Relaxed structures from a DFT study of H on As's site in In3AlAs4 (P-43m)

They can include metastable forms and reference structures, such as a clean host or a free molecule. Learned potentials proposed many of the starting structures, and made any amorphous part.

A periodic cell (Al6As23HIn18, charge +2), relaxed in r2SCAN+rVV10:
48
Lattice="-5.9727 -5.9727 5.9727 -5.9727 5.9727 5.9727 -5.9727 0 -11.9455" pbc="T T T"
As -7.377 -1.39 -10.534
As -7.433 1.377 -7.399
In -8.733 -2.77 -6.214
Al -11.936 0.029 -5.958
In -9.01 2.985 -5.996
Al -11.884 -5.896 -5.935
Al -5.94 0.047 -5.939
H -10.919 -4.936 -5.027
As -7.366 -1.406 -4.503
As -10.509 1.425 -4.532
As -4.517 1.433 -4.512
In -8.945 0.037 -2.985
In -2.968 -0.023 -2.967
In -11.97 2.989 -3.034
In -12.196 -2.744 -2.743
As -13.369 1.375 -1.46
As -10.458 -1.399 -1.392
As -4.541 -1.415 -1.415
As -7.393 1.444 -1.433
As -10.572 4.537 -1.428
Al -11.901 0.049 0.034
Al -5.976 0.007 0.004
In -8.935 2.997 0.002
In -8.949 -2.994 0.051
As -13.363 -1.441 1.369
As -7.391 -1.425 1.436
As -4.571 1.44 1.448
As -7.391 4.562 1.422
As -10.473 1.446 1.451
In -3.019 -0.029 2.942
In -11.929 -2.982 2.993
In -6.005 -3.036 2.959
In -8.935 -0.014 3.007
In -11.887 2.989 2.993
In -5.997 3.001 2.995
In -14.687 -0.239 3.223
As -7.39 -4.562 4.548
As -10.511 -1.426 4.545
As -4.607 -1.447 4.532
As -7.393 1.43 4.553
As -13.333 1.478 4.577
As -4.57 4.561 4.553
In -8.992 -3.045 5.936
Al -11.903 0.004 5.996
In -8.927 3.015 5.956
As -7.422 -1.447 7.339
As -10.479 1.457 7.388
In -9.005 -0.035 8.932

A periodic cell (Al6As23HIn18), relaxed in r2SCAN+rVV10:
48
Lattice="-5.9727 -5.9727 5.9727 -5.9727 5.9727 5.9727 -5.9727 0 -11.9455" pbc="T T T"
As -7.475 -1.501 -10.438
In -9.023 -0.163 -8.803
As -7.443 1.391 -7.385
As -10.431 -1.681 -7.118
Al -5.879 -0.004 -6.06
Al -11.89 -0.059 -5.927
In -8.962 3.036 -5.938
In -8.872 -3.379 -5.519
H -11.742 -4.704 -4.662
As -7.267 -1.459 -4.609
As -4.52 1.455 -4.58
As -10.477 1.418 -4.519
In -8.835 -0.039 -3.062
In -12.055 -3.075 -3.044
In -2.994 -0.007 -3.032
In -14.905 0.018 -2.879
In -11.866 3.032 -2.95
As -10.351 4.778 -1.678
As -10.405 -1.557 -1.572
As -7.349 1.422 -1.451
As -4.473 -1.42 -1.396
As -13.282 1.44 -1.392
As -16.546 -1.278 -1.249
Al -11.827 -0.078 -0.106
In -8.917 3.088 -0.141
In -8.851 -3.033 -0.028
Al -5.928 0.017 0.038
Al -0.243 0.102 0.15
As -10.43 1.455 1.323
As -7.336 -1.456 1.444
As -13.302 -1.391 1.384
As -7.369 4.539 1.423
As -4.528 1.407 1.567
In -14.833 0.442 2.593
In -8.902 0.027 2.938
In -11.918 -2.959 2.972
In -11.829 3.002 2.98
In -5.921 -2.989 3.063
In -5.951 3.06 3.082
As -7.475 -4.524 4.515
As -10.474 -1.409 4.523
As -13.264 1.422 4.508
As -7.34 1.391 4.571
In -9.011 -3.017 5.993
Al -11.903 -0.01 5.976
In -8.948 2.914 5.988
As -7.443 -1.44 7.41
As -10.497 1.4 7.453

A periodic cell (Al6As23HIn18, charge -2), relaxed in r2SCAN+rVV10:
48
Lattice="-5.9727 -5.9727 5.9727 -5.9727 5.9727 5.9727 -5.9727 0 -11.9455" pbc="T T T"
In -8.988 -0.078 -8.826
As -7.487 1.471 -7.338
As -10.406 -1.634 -7.194
Al -6.017 0.011 -6.004
Al -11.898 -0.103 -5.913
In -8.971 3.075 -5.906
In -8.909 -3.42 -5.628
H -11.236 -4.847 -5.323
As -7.38 -1.444 -4.557
As -4.624 1.521 -4.584
As -10.509 1.443 -4.529
As -13.185 -1.633 -4.433
In -3.093 0.027 -3.084
In -14.802 -0.075 -3.005
In -8.942 -0.019 -2.985
In -11.881 3.077 -2.987
In -11.606 -3.416 -2.944
In -5.966 -2.944 -2.94
As -10.443 4.782 -1.584
As -13.294 1.461 -1.492
As -10.514 -1.432 -1.413
As -4.514 -1.401 -1.398
As -7.401 1.47 -1.436
In -9.014 3.084 -0.108
In -8.907 -2.924 0.025
Al -11.947 0 -0.015
Al -5.957 0.055 0.013
As -1.437 -1.381 1.433
As -10.513 1.494 1.404
As -7.425 4.545 1.419
As -7.341 -1.386 1.48
As -13.529 -1.199 1.509
As -4.513 1.417 1.488
In -15.234 0.771 2.686
In -12.042 -2.861 2.948
In -5.903 -2.976 3.035
In -8.963 0.052 2.985
In -5.977 2.99 3.001
As -7.525 -4.511 4.413
As -13.387 1.454 4.547
As -10.511 -1.412 4.563
As -7.357 1.391 4.595
Al -6.112 -5.924 5.831
In -8.92 -2.967 6.013
Al -11.959 0.029 5.972
In -8.93 2.981 6.003
As -10.468 1.397 7.428
As -10.53 -1.387 10.505

A periodic cell (Al6As23HIn18, charge -2, atomic moments summing to 1.1 μB), relaxed in r2SCAN+rVV10:
48
Lattice="-5.9727 -5.9727 5.9727 -5.9727 5.9727 5.9727 -5.9727 0 -11.9455" pbc="T T T"
In -8.927 -0.016 -8.873
As -7.286 1.52 -7.51
As -10.444 -1.489 -7.276
Al -11.933 -0.015 -5.955
Al -5.996 0.025 -6.022
In -8.897 2.989 -5.992
In -9.202 -3.197 -5.478
H -11.156 -5.113 -5.182
As -7.4 -1.392 -4.552
As -4.58 1.495 -4.572
As -13.247 -1.502 -4.473
As -10.507 1.461 -4.533
In -11.433 -3.2 -3.228
In -5.99 -2.937 -2.968
In -14.831 -0.019 -2.95
In -8.938 0.026 -2.962
In -3.039 0.044 -3.033
In -11.966 2.988 -2.925
As -10.485 4.671 -1.529
As -10.518 -1.389 -1.412
As -4.531 -1.402 -1.418
As -7.383 1.485 -1.415
As -13.468 1.519 -1.302
In -9 3.061 -0.059
In -8.926 -2.933 -0.004
Al -11.988 0.019 -0.002
Al -5.956 0.039 0.01
As -10.527 1.481 1.417
As -7.42 4.563 1.422
As -7.363 -1.396 1.459
As -13.483 -1.298 1.478
As -4.503 1.423 1.452
In -15.179 0.479 2.755
In -5.919 -2.951 3.035
In -11.992 -2.893 2.962
In -8.965 0.044 2.973
In -5.973 2.982 2.96
As -7.45 -4.525 4.493
As -13.374 1.444 4.546
As -4.535 4.515 4.506
As -10.504 -1.401 4.558
As -7.395 1.439 4.553
Al -6.075 5.889 5.871
In -8.917 -2.945 6.01
Al -11.949 0.039 5.982
In -8.984 2.968 5.99
As -7.439 4.512 7.414
As -10.495 1.407 7.451

A periodic cell (Al6As23HIn18, charge -4), relaxed in r2SCAN+rVV10:
48
Lattice="-5.9727 -5.9727 5.9727 -5.9727 5.9727 5.9727 -5.9727 0 -11.9455" pbc="T T T"
In -8.899 0.039 -8.879
As -7.251 1.53 -7.491
As -10.408 -1.418 -7.319
Al -11.923 0 -5.968
Al -5.988 -0.013 -6.001
In -8.854 2.953 -5.974
In -9.319 -3.3 -5.49
H -10.957 -5.357 -5.044
As -7.433 -1.426 -4.58
As -4.535 1.455 -4.558
As -13.255 -1.452 -4.462
As -10.499 1.466 -4.53
As -13.386 4.507 -4.513
In -11.422 -3.315 -3.352
In -6.03 -2.937 -2.965
In -8.951 -0.013 -2.964
In -2.971 0.045 -2.995
In -14.804 0.025 -2.949
In -11.941 2.955 -2.888
As -16.434 -1.474 -1.469
As -10.454 4.635 -1.495
As -10.567 -1.427 -1.443
As -4.528 -1.404 -1.418
As -7.384 1.467 -1.408
As -13.449 1.525 -1.281
In -8.94 -2.936 -0.038
Al -11.984 -0.016 0.002
Al -5.947 0.044 0.011
In -9.027 3.015 -0.032
As -4.479 1.441 1.417
As -7.404 4.54 1.42
As -7.376 -1.387 1.45
As -13.469 -1.326 1.51
As -10.548 1.453 1.451
In -15.263 0.497 2.682
In -11.977 -2.932 2.94
In -5.898 -2.897 3.046
In -8.966 0.046 2.99
In -5.936 2.986 2.955
As -13.387 1.411 4.541
As -7.392 1.464 4.546
As -7.375 -4.516 4.551
As -10.514 -1.406 4.559
Al -5.994 5.863 5.918
In -8.889 -2.899 6.015
Al -11.947 0.061 5.989
In -8.979 2.981 6.012
As -10.507 1.427 7.469

A periodic cell (Al6As23HIn18, charge -3, atomic moments summing to 0.6 μB), relaxed in r2SCAN+rVV10:
48
Lattice="-5.9727 -5.9727 5.9727 -5.9727 5.9727 5.9727 -5.9727 0 -11.9455" pbc="T T T"
In -8.952 -0.021 -8.844
As -7.367 1.515 -7.433
As -10.423 -1.538 -7.254
Al -6.019 0.009 -6.008
Al -11.924 -0.051 -5.949
In -8.921 3.008 -5.949
In -9.139 -3.363 -5.515
H -11.164 -4.977 -5.281
As -7.417 -1.42 -4.57
As -4.584 1.487 -4.584
As -13.228 -1.546 -4.459
As -10.515 1.453 -4.535
In -11.488 -3.358 -3.176
In -3.051 0.029 -3.054
In -6.009 -2.929 -2.961
In -14.81 -0.023 -2.985
In -8.958 -0.011 -2.971
In -11.928 3.01 -2.945
As -10.471 4.698 -1.533
As -10.554 -1.417 -1.426
As -4.534 -1.4 -1.41
As -13.399 1.507 -1.384
As -7.398 1.475 -1.425
Al -0.101 -0.026 -0.116
In -9.026 3.05 -0.071
In -8.936 -2.921 -0.014
Al -11.979 0.007 -0.015
Al -5.961 0.055 0.01
As -1.445 -1.417 1.443
As -10.543 1.481 1.425
As -7.42 4.545 1.412
As -7.37 -1.381 1.458
As -13.495 -1.274 1.496
As -4.504 1.428 1.455
In -15.242 0.583 2.691
In -12.007 -2.901 2.938
In -5.92 -2.938 3.033
In -8.977 0.053 2.981
In -5.964 2.993 2.976
As -7.478 -4.518 4.46
As -13.401 1.441 4.533
As -10.519 -1.408 4.556
As -7.386 1.432 4.564
In -8.917 -2.938 6.008
Al -11.965 0.048 5.967
In -8.965 2.985 6.005
As -10.502 1.413 7.441
As -10.503 -1.426 10.488

A periodic cell (Al6As23HIn18, charge -1, atomic moments summing to 0.5 μB), relaxed in r2SCAN+rVV10:
48
Lattice="-5.9727 -5.9727 5.9727 -5.9727 5.9727 5.9727 -5.9727 0 -11.9455" pbc="T T T"
In -8.975 -0.11 -8.831
As -7.413 1.44 -7.396
As -10.418 -1.639 -7.18
Al -5.967 0.001 -6.02
Al -11.891 -0.092 -5.905
In -8.933 3.042 -5.937
In -8.893 -3.32 -5.608
H -11.456 -4.901 -5.058
As -4.59 1.5 -4.58
As -7.328 -1.444 -4.539
As -10.474 1.426 -4.528
As -13.207 -1.604 -4.443
In -3.066 0.013 -3.063
In -11.607 -3.319 -3.01
In -14.811 -0.08 -2.953
In -8.898 -0.014 -2.982
In -11.88 3.037 -2.979
As -10.423 4.759 -1.606
As -10.45 -1.451 -1.421
As -16.503 -1.38 -1.383
As -4.493 -1.42 -1.39
As -13.299 1.443 -1.425
As -7.364 1.456 -1.429
Al -0.186 0.001 -0.054
In -8.96 3.086 -0.108
In -8.869 -2.965 0.027
Al -11.903 -0.023 -0.01
Al -5.934 0.029 0.03
As -10.464 1.479 1.39
As -7.401 4.539 1.437
As -7.314 -1.426 1.484
As -13.463 -1.258 1.484
As -4.503 1.405 1.516
In -15.107 0.64 2.695
In -11.986 -2.888 2.973
In -8.922 0.029 2.976
In -11.886 2.999 3.031
In -5.96 2.993 3.03
In -5.897 -3.017 3.052
As -7.503 -4.542 4.451
As -10.473 -1.42 4.563
As -13.332 1.433 4.554
As -7.342 1.376 4.594
In -8.92 -2.994 6.021
Al -11.927 -0.007 5.986
In -8.951 2.922 5.996
As -7.451 4.501 7.426
As -10.462 1.362 7.451

A periodic cell (Al6As23HIn18, charge +1, atomic moments summing to 0.5 μB), relaxed in r2SCAN+rVV10:
48
Lattice="-5.9727 -5.9727 5.9727 -5.9727 5.9727 5.9727 -5.9727 0 -11.9455" pbc="T T T"
In -8.995 -0.111 -8.909
As -7.444 1.392 -7.394
As -10.467 -1.58 -7.238
Al -11.905 -0.02 -5.959
Al -5.923 0.019 -6.009
In -9.013 2.995 -5.965
In -8.902 -3.186 -5.731
H -11.065 -5.001 -5.046
As -7.329 -1.426 -4.547
As -10.529 1.43 -4.506
As -4.561 1.461 -4.54
In -5.896 -2.942 -2.96
In -8.879 0.036 -3.032
In -2.996 0.008 -3.015
In -11.951 3.034 -2.964
In -12.157 -2.747 -2.734
As -10.458 4.699 -1.583
As -10.386 -1.405 -1.414
As -4.493 -1.405 -1.404
As -13.361 1.405 -1.421
As -7.374 1.453 -1.432
In -8.95 3.069 -0.089
In -8.898 -3.018 0.045
Al -11.882 0.019 -0.017
Al -5.958 0.003 0.01
Al -0.054 0.009 -0.002
As -13.364 -1.4 1.362
As -1.449 -1.443 1.433
As -10.475 1.49 1.398
As -7.401 4.554 1.414
As -7.365 -1.431 1.451
As -4.552 1.395 1.496
In -14.846 0.232 2.804
In -5.953 -2.988 3.026
In -11.954 -2.931 2.995
In -8.937 0.022 2.961
In -5.995 2.996 2.992
As -7.422 -4.551 4.517
As -10.482 -1.417 4.543
As -13.309 1.468 4.546
As -7.37 1.402 4.554
As -4.573 4.56 4.551
In -8.995 -3.061 5.968
Al -11.918 -0.013 5.978
In -8.939 2.956 5.968
As -7.423 -1.452 7.362
As -10.512 1.439 7.408
In -8.974 -0.007 8.964

A periodic cell (Al6As23HIn18, charge +2), relaxed in r2SCAN+rVV10:
48
Lattice="-5.9727 -5.9727 5.9727 -5.9727 5.9727 5.9727 -5.9727 0 -11.9455" pbc="T T T"
As -7.425 1.379 -7.405
In -8.709 -2.702 -6.216
In -9.008 2.977 -6.006
Al -11.959 0.051 -5.948
Al -5.93 0.074 -5.918
H -10.845 -5.178 -4.85
As -7.366 -1.363 -4.485
As -10.528 1.448 -4.528
As -4.51 1.46 -4.483
In -5.939 -2.971 -2.968
In -8.968 0.065 -2.975
In -12.006 2.98 -3.012
In -2.962 0.001 -2.922
In -12.222 -2.697 -2.713
As -10.468 -1.372 -1.371
As -4.561 -1.404 -1.406
As -13.417 1.38 -1.441
As -7.412 1.46 -1.416
As -10.604 4.548 -1.426
In -8.951 -2.986 0.049
Al -5.993 0.014 0.018
Al -11.927 0.068 0.044
In -8.955 3.026 -0.001
Al -17.853 0.001 0.104
As -13.38 -1.437 1.365
As -1.459 -1.424 1.432
As -10.495 1.473 1.449
As -4.589 1.459 1.448
As -7.422 4.582 1.432
As -7.401 -1.424 1.451
In -3.044 -0.009 2.944
In -11.956 -2.963 3.005
In -6.02 -3.032 2.987
In -8.963 -0.003 2.993
In -6.028 3.009 2.992
In -14.806 -0.197 3.125
As -10.525 -1.415 4.547
As -4.623 -1.425 4.547
As -7.421 1.435 4.549
As -13.394 1.472 4.532
As -7.358 -4.563 4.622
As -4.587 4.543 4.553
In -8.999 -3.023 5.952
Al -11.957 0.005 5.97
In -8.97 3.001 5.956
As -7.448 -1.413 7.36
As -10.54 1.459 7.376
In -9.059 -0.011 8.933

A periodic cell (Al6As23HIn18, charge +1, atomic moments summing to 0.5 μB), relaxed in r2SCAN+rVV10:
48
Lattice="-5.9727 -5.9727 5.9727 -5.9727 5.9727 5.9727 -5.9727 0 -11.9455" pbc="T T T"
As -7.472 1.388 -7.388
As -10.486 -1.591 -7.23
Al -11.928 -0.028 -5.958
Al -5.955 0.007 -6.006
In -9.044 2.986 -5.957
In -8.964 -3.242 -5.707
H -11.045 -4.954 -5.136
As -7.371 -1.45 -4.558
As -10.562 1.424 -4.498
As -4.594 1.45 -4.538
In -5.924 -2.937 -2.959
In -8.903 0.025 -3.039
In -3.024 -0.002 -3.02
In -11.979 3.036 -2.956
In -12.193 -2.741 -2.72
As -10.48 4.695 -1.577
As -10.409 -1.41 -1.412
As -4.516 -1.407 -1.399
As -13.39 1.4 -1.416
As -7.404 1.443 -1.433
In -8.975 3.059 -0.085
Al -11.903 0.016 -0.017
Al -5.989 -0.004 0.011
Al -0.065 0.02 -0.03
In -8.93 -3.028 0.05
As -13.383 -1.41 1.361
As -1.452 -1.425 1.431
As -10.504 1.486 1.405
As -7.423 4.546 1.415
As -7.399 -1.434 1.453
As -4.58 1.381 1.501
In -14.843 0.218 2.825
In -5.98 -2.979 3.03
In -11.979 -2.938 3.003
In -3.045 -0.119 3.041
In -8.966 0.019 2.969
In -6.021 2.986 2.993
As -7.455 -4.552 4.505
As -4.591 4.549 4.543
As -10.508 -1.424 4.551
As -7.397 1.398 4.561
As -13.322 1.47 4.559
In -9.024 -3.076 5.972
Al -11.935 -0.014 5.989
In -8.953 2.964 5.977
As -7.448 -1.462 7.359
As -10.531 1.446 7.415
In -8.994 -0.011 8.959

A periodic cell (Al6As23HIn18, charge +1, atomic moments summing to 0.5 μB), relaxed in r2SCAN+rVV10:
48
Lattice="-5.9727 -5.9727 5.9727 -5.9727 5.9727 5.9727 -5.9727 0 -11.9455" pbc="T T T"
In -8.999 -0.12 -8.902
As -7.417 1.359 -7.391
As -10.468 -1.586 -7.228
Al -5.882 0.005 -5.998
In -8.982 2.956 -5.961
Al -11.91 -0.034 -5.939
Al -11.984 5.872 -5.911
In -8.813 -3.119 -5.775
H -10.979 -5.278 -4.856
As -7.29 -1.414 -4.517
As -10.522 1.413 -4.501
As -4.538 1.451 -4.51
In -8.888 0.02 -3.017
In -2.979 -0.008 -2.967
In -11.936 3.011 -2.94
In -12.164 -2.743 -2.703
As -10.44 4.692 -1.591
As -10.376 -1.427 -1.39
As -4.495 -1.435 -1.384
As -13.354 1.37 -1.421
As -7.375 1.429 -1.415
In -8.951 3.057 -0.088
In -8.874 -3.058 0.044
Al -11.882 -0.012 0.003
Al -5.959 -0.025 0.027
As -13.382 -1.41 1.378
As -10.479 1.478 1.4
As -7.412 4.535 1.432
As -7.361 -1.466 1.469
As -4.553 1.378 1.503
In -14.977 0.285 2.661
In -11.968 -2.946 3.006
In -8.949 -0.005 2.958
In -11.875 2.992 3.04
In -6.006 2.967 3
In -5.951 -3.019 3.052
As -13.361 1.405 4.498
As -7.374 -4.591 4.59
As -10.483 -1.444 4.551
As -7.381 1.369 4.559
As -4.565 4.507 4.56
In -8.988 -3.079 5.983
Al -11.952 -0.043 5.962
In -8.96 2.904 5.98
As -7.43 -1.462 7.383
As -10.549 1.401 7.41
As -7.456 4.46 7.436
In -9.003 -0.023 8.973

A periodic cell (Al6As23HIn18), relaxed in r2SCAN+rVV10:
48
Lattice="-5.9727 -5.9727 5.9727 -5.9727 5.9727 5.9727 -5.9727 0 -11.9455" pbc="T T T"
In -9.036 -0.151 -8.843
As -7.462 1.398 -7.405
As -10.44 -1.665 -7.145
Al -5.904 0.005 -6.071
Al -11.901 -0.048 -5.953
In -8.984 3.043 -5.958
In -8.899 -3.359 -5.536
H -11.706 -4.752 -4.74
As -7.293 -1.445 -4.618
As -4.556 1.471 -4.59
As -10.502 1.43 -4.536
In -8.854 -0.013 -3.078
In -3.024 0.005 -3.053
In -12.076 -2.997 -2.988
In -11.894 3.046 -2.967
In -14.92 0.025 -2.908
As -10.38 4.79 -1.69
As -10.408 -1.511 -1.549
As -7.375 1.44 -1.459
As -4.495 -1.407 -1.408
As -13.31 1.452 -1.408
As -16.559 -1.283 -1.288
In -8.952 3.099 -0.152
Al -11.857 -0.049 -0.099
In -8.871 -3.027 -0.025
Al -5.953 0.027 0.021
Al -0.249 0.094 0.112
As -10.458 1.473 1.326
As -13.337 -1.374 1.374
As -7.354 -1.445 1.433
As -7.399 4.546 1.407
As -1.523 -1.499 1.473
As -4.55 1.418 1.542
In -14.872 0.469 2.576
In -8.925 0.033 2.926
In -5.939 -2.982 3.05
In -11.95 -2.938 2.965
In -11.86 3.018 2.981
In -5.974 3.065 3.057
As -7.493 -4.526 4.488
As -10.493 -1.399 4.516
As -13.294 1.43 4.499
As -7.36 1.398 4.551
In -9.021 -3.02 5.971
Al -11.93 -0.004 5.963
In -8.972 2.916 5.967
As -7.45 -1.435 7.384
As -10.52 1.407 7.434

A periodic cell (Al6As23HIn18, charge -1, atomic moments summing to 0.5 μB), relaxed in r2SCAN+rVV10:
48
Lattice="-5.9727 -5.9727 5.9727 -5.9727 5.9727 5.9727 -5.9727 0 -11.9455" pbc="T T T"
In -8.98 -0.08 -8.854
As -7.435 1.461 -7.39
As -10.432 -1.608 -7.211
Al -6.004 0.015 -6.009
Al -11.906 -0.073 -5.923
In -8.96 3.059 -5.939
In -8.939 -3.298 -5.631
H -11.27 -4.892 -5.286
As -4.631 1.523 -4.576
As -13.207 -1.599 -4.461
As -7.37 -1.431 -4.532
As -10.508 1.447 -4.531
In -3.096 0.03 -3.075
In -11.614 -3.279 -2.971
In -14.825 -0.075 -2.986
In -8.938 0.007 -2.982
In -11.909 3.063 -2.98
In -5.95 -2.961 -2.939
As -10.458 4.769 -1.586
As -10.48 -1.418 -1.398
As -4.517 -1.406 -1.403
As -13.339 1.457 -1.438
As -7.395 1.473 -1.436
Al -0.147 0.017 -0.137
In -8.986 3.097 -0.104
In -8.898 -2.948 0.037
Al -11.947 0.007 -0.003
Al -5.961 0.04 0.009
As -1.451 -1.408 1.428
As -10.498 1.499 1.393
As -7.423 4.558 1.428
As -7.342 -1.399 1.478
As -13.52 -1.218 1.489
As -4.521 1.41 1.484
In -15.181 0.677 2.723
In -5.915 -2.992 3.03
In -12.031 -2.854 2.971
In -8.956 0.046 2.977
In -5.985 2.982 2.992
As -7.519 -4.525 4.423
As -10.498 -1.406 4.563
As -13.368 1.448 4.559
As -7.366 1.395 4.585
In -8.93 -2.987 6.005
Al -11.945 0.018 5.984
In -8.944 2.97 5.991
As -10.464 1.395 7.433
As -10.537 -1.407 10.5

A periodic cell (Al6As23HIn18, charge -1, atomic moments summing to 0.5 μB), relaxed in r2SCAN+rVV10:
48
Lattice="-5.9727 -5.9727 5.9727 -5.9727 5.9727 5.9727 -5.9727 0 -11.9455" pbc="T T T"
In -8.974 -0.102 -8.834
As -7.407 1.445 -7.404
As -10.418 -1.631 -7.187
Al -5.964 0.005 -6.028
Al -11.89 -0.085 -5.907
In -8.927 3.047 -5.943
In -8.894 -3.32 -5.624
H -11.554 -4.862 -4.981
As -7.327 -1.443 -4.552
As -4.583 1.502 -4.586
As -10.465 1.431 -4.535
As -13.208 -1.596 -4.446
In -3.059 0.016 -3.068
In -11.601 -3.346 -3.049
In -14.804 -0.073 -2.95
In -8.892 -0.016 -2.988
In -11.87 3.043 -2.986
As -10.416 4.763 -1.611
As -10.451 -1.46 -1.443
As -4.49 -1.412 -1.394
As -16.502 -1.348 -1.359
As -13.285 1.45 -1.431
As -7.358 1.461 -1.438
In -8.954 3.087 -0.113
In -8.87 -2.96 0.015
Al -11.892 -0.022 -0.024
Al -5.93 0.04 0.027
Al -0.209 0.025 -0.033
As -10.461 1.483 1.381
As -7.395 4.543 1.432
As -1.486 -1.475 1.452
As -7.313 -1.421 1.474
As -13.449 -1.257 1.476
As -4.503 1.421 1.518
In -15.085 0.629 2.692
In -5.892 -3.008 3.042
In -11.976 -2.884 2.967
In -8.917 0.035 2.967
In -11.881 3.01 3.021
In -5.951 3.016 3.042
As -7.502 -4.529 4.443
As -13.325 1.442 4.547
As -10.469 -1.411 4.556
As -7.337 1.382 4.587
In -8.919 -2.984 6.015
Al -11.925 -0.002 5.979
In -8.953 2.92 5.988
As -10.459 1.361 7.448

A periodic cell (Al12As47HIn36, charge -1, atomic moments summing to 0.5 μB), relaxed in r2SCAN+rVV10:
96
Lattice="5.9727 11.9455 5.9727 5.9727 5.9727 -11.9455 -5.9727 11.9455 -5.9727" pbc="T T T"
H 0.504 19.007 -17.052
In 2.986 11.976 -14.909
In 0.006 14.998 -14.927
In 2.996 23.876 -14.915
As 1.483 16.688 -13.561
As 4.519 19.366 -13.396
As 4.546 25.322 -13.364
As 4.572 13.354 -13.339
In 2.948 15.019 -12.074
Al -0.006 17.887 -11.976
In 3.005 8.968 -11.924
Al 5.988 11.849 -11.918
Al -0.001 11.965 -11.932
In 3.012 20.941 -11.945
Al 5.984 23.912 -11.921
As 4.514 16.494 -10.551
As 1.42 19.355 -10.552
As 7.334 19.371 -10.571
As 7.394 13.347 -10.522
As 1.467 13.395 -10.544
As -1.429 16.481 -10.498
As 4.55 22.495 -10.488
As 7.398 25.357 -10.501
As 4.681 10.352 -10.44
In 6.276 8.649 -8.989
In 3.049 11.884 -8.999
In 5.935 14.907 -8.996
In 2.976 17.936 -8.982
In 8.861 17.906 -9.043
In -0.003 20.884 -8.967
In -0.001 8.963 -8.948
In -3.004 11.96 -8.939
In 0.01 14.917 -8.949
In 5.977 20.923 -8.939
In 2.986 23.926 -8.948
As 10.382 19.337 -7.506
As 4.543 7.372 -7.411
As 1.452 10.506 -7.401
As 7.389 10.516 -7.403
As -1.411 13.351 -7.389
As 4.537 13.358 -7.402
As 1.438 16.5 -7.406
As 7.355 16.474 -7.436
As 4.537 19.351 -7.402
As 1.422 22.47 -7.41
As 7.406 22.481 -7.377
As 4.556 25.357 -7.39
Al 11.746 17.915 -6.052
In 2.974 2.991 -5.956
In 2.987 8.919 -5.964
Al -0.011 11.902 -5.966
Al 5.958 11.916 -5.974
In 2.976 14.918 -5.973
In 8.899 14.899 -5.997
Al 0.004 17.908 -5.961
Al 5.958 17.909 -5.978
In 2.989 20.921 -5.971
Al -0.013 5.982 -5.936
In -2.992 9.033 -5.933
In -2.958 14.609 -5.624
As 10.429 16.453 -4.567
As 7.378 19.35 -4.555
As 1.413 7.386 -4.485
As 4.523 10.504 -4.536
As -1.566 10.679 -4.473
As 1.4 13.384 -4.544
As 7.356 13.367 -4.539
As -1.413 16.492 -4.528
As 4.521 16.502 -4.537
As 1.423 19.37 -4.543
As 4.534 22.482 -4.53
In -3.224 12.603 -3.295
In -0.095 9.016 -3.007
In 2.966 11.953 -2.991
In 5.954 14.943 -2.975
In 8.929 17.913 -2.986
In 2.994 17.964 -2.966
In -0.015 20.923 -2.976
In 0.015 2.981 -2.926
In 2.953 5.884 -2.894
In 0.02 14.967 -2.934
As 4.545 7.382 -1.424
As 1.406 10.516 -1.443
As 4.532 13.373 -1.422
As 1.464 16.527 -1.398
As 7.375 16.501 -1.409
As 4.542 19.389 -1.385
As 1.384 22.501 -1.411
As 1.515 4.35 -1.244
In 2.96 8.934 -0.018
Al 5.957 11.935 0.004
Al -0.044 11.95 -0.044
In 3.005 14.945 0.028
As 4.511 10.504 1.411
As 7.377 13.375 1.43
As 4.554 16.496 1.478
